Relaxed surfaces of SrPt3Ag2 (P6/mmm)

Miller indices refer to the conventional cell with roughly a = 5.6 Å, c = 4.2 Å. A slab's termination, or an adsorbate's site, needn't be the most stable one. Unless it was free, the lattice is the bulk crystal's, which may come from another functional.

A (10-12) slab (24 Ag, 36 Pt and 12 Sr atoms), relaxed in r2SCAN:
72
Lattice="10.4939 0 0 0 10.9334 0 0 0 27.6462" pbc="T T F"
Pt 0.834 8.2 7.868
Sr 6.73 8.2 8.201
Ag 4.767 0.14 8.325
Ag 4.767 5.326 8.325
Ag 3.655 2.733 8.84
Pt 9.351 6.782 8.835
Ag 3.358 8.2 8.85
Pt 9.351 9.618 8.835
Pt 9.166 1.42 8.872
Pt 9.166 4.046 8.872
Pt 7.164 5.502 9.712
Pt 7.164 10.898 9.712
Sr 2.062 5.497 10.084
Sr 2.062 10.903 10.084
Ag 0.525 2.733 10.351
Ag 0.552 8.2 10.501
Pt 5.037 6.857 10.641
Pt 5.037 9.543 10.641
Pt 5.035 1.355 10.776
Pt 5.035 4.111 10.776
Ag 9.59 0.044 11.154
Ag 9.59 5.422 11.154
Sr 8.04 2.733 11.57
Pt 2.896 2.733 11.691
Pt 2.952 8.2 11.816
Sr 8.267 8.2 11.855
Ag 6.722 5.486 12.436
Ag 6.722 10.914 12.436
Pt 0.808 1.378 12.83
Pt 0.808 4.088 12.83
Pt 0.77 6.839 12.858
Pt 0.77 9.561 12.858
Ag 5.377 8.2 13.063
Ag 5.266 2.733 13.167
Pt 9.148 0.04 13.823
Pt 9.148 5.427 13.823
Sr 3.901 5.51 13.823
Sr 3.901 10.89 13.823
Ag 2.536 2.733 14.479
Ag 2.425 8.2 14.583
Pt 6.994 1.378 14.816
Pt 6.994 4.088 14.816
Pt 7.031 6.839 14.788
Pt 7.031 9.561 14.788
Ag 1.08 5.486 15.21
Ag 1.08 10.914 15.21
Pt 4.849 8.2 15.83
Sr 10.028 8.2 15.791
Pt 4.905 2.733 15.955
Sr 10.256 2.733 16.076
Ag 8.705 0.044 16.492
Ag 8.705 5.422 16.492
Pt 2.766 1.355 16.87
Pt 2.766 4.111 16.87
Pt 2.765 6.857 17.005
Pt 2.765 9.543 17.005
Ag 7.25 8.2 17.145
Ag 7.277 2.733 17.295
Sr 5.74 5.497 17.562
Sr 5.74 10.903 17.562
Pt 0.638 5.502 17.935
Pt 0.638 10.898 17.935
Pt 9.13 1.42 18.775
Ag 4.147 2.733 18.807
Pt 9.13 4.046 18.775
Pt 8.944 6.782 18.811
Ag 4.444 8.2 18.797
Pt 8.944 9.618 18.811
Ag 3.035 0.14 19.321
Ag 3.035 5.326 19.321
Sr 1.072 8.2 19.445
Pt 6.968 8.2 19.778
